Relaxed crystal structures

KOH·2H2O (Imma), relaxed in r2SCAN+rVV10:
{"group": "Imma", "cell": {"a": 7.128, "b": 6.416, "c": 6.83}, "sites": [["K", "4e", 0, 0.25, 0.7179], ["O", "4e", 0, 0.25, 0.156], ["H", "4e", 0, 0.25, 0.2968], ["O", "8f", 0.2589, 0, 0], ["H", "16j", 0.1721, 0.0927, 0.0738]]}
